Relaxed surfaces of SrCaZr2O6 (R-3)

Miller indices refer to the conventional cell with roughly a = 5.6 Å, c = 31.2 Å. A slab's termination, or an adsorbate's site, needn't be the most stable one. Unless it was free, the lattice is the bulk crystal's, which may come from another functional.

A (0001) slab with F added as an adsorbate (2 Ca, 1 F, 12 O, 2 Sr and 4 Zr atoms, net moment 1 μB), relaxed in r2SCAN with the first 11 atoms held:
21
Lattice="5.6353 0 0 -2.8176 4.8803 0 0 0 24.7181" pbc="T T F"
Sr 0 0 6.707
O 1.07 1.957 7.375
O -1.658 2.975 7.375
O 0.588 4.828 7.375
Zr 2.818 1.627 8.363
Zr 0 3.254 8.701
O 2.091 0.076 9.704
O 4.524 1.773 9.704
O 1.838 3.031 9.704
Ca 0 0 10.702
Ca 2.818 1.627 11.517
O 0.688 1.492 12.397
O -1.791 3.525 12.395
O 1.189 4.791 12.563
Zr 0.021 3.25 13.305
Zr 0.114 0.054 13.929
O 2.13 2.968 14.195
O -0.444 1.844 14.744
O -0.865 4.636 14.682
Sr 3.133 1.467 15.777
F 1.977 4.494 15.987

A (0001) slab with F added as an adsorbate (2 Ca, 1 F, 12 O, 2 Sr and 4 Zr atoms, net moment 1 μB), relaxed in r2SCAN with the first 11 atoms held:
21
Lattice="5.6353 0 0 -2.8176 4.8803 0 0 0 24.7181" pbc="T T F"
Sr 0 0 6.707
O 1.07 1.957 7.375
O -1.658 2.975 7.375
O 0.588 4.828 7.375
Zr 2.818 1.627 8.363
Zr 0 3.254 8.701
O 2.091 0.076 9.704
O 4.524 1.773 9.704
O 1.838 3.031 9.704
Ca 0 0 10.702
Ca 2.818 1.627 11.517
O 0.545 1.739 12.312
O 1.249 4.724 12.352
O -1.969 3.516 12.639
Zr -0.071 3.502 13.407
O 1.964 0.788 13.687
Zr -0.119 0.205 13.857
O -0.648 1.924 14.712
O 1.305 3.931 14.871
Sr 2.743 2.04 15.514
F -1.832 4.292 15.581

A (0001) slab (2 Ca, 12 O, 2 Sr and 4 Zr atoms), relaxed in r2SCAN with the first 11 atoms held:
20
Lattice="5.6353 0 0 -2.8176 4.8803 0 0 0 24.7181" pbc="T T F"
Sr 0 0 6.707
O 1.07 1.957 7.375
O -1.658 2.975 7.375
O 0.588 4.828 7.375
Zr 2.818 1.627 8.363
Zr 0 3.254 8.701
O 2.091 0.076 9.704
O 4.524 1.773 9.704
O 1.838 3.031 9.704
Ca 0 0 10.702
Ca 2.818 1.627 11.517
O 0.726 1.549 12.514
O -1.839 3.475 12.514
O 1.11 4.733 12.514
Zr -0.002 3.251 13.517
Zr 2.815 4.877 13.856
O -0.593 1.675 14.841
O 1.655 3.528 14.842
O -1.073 4.548 14.845
Sr 2.815 1.624 15.513
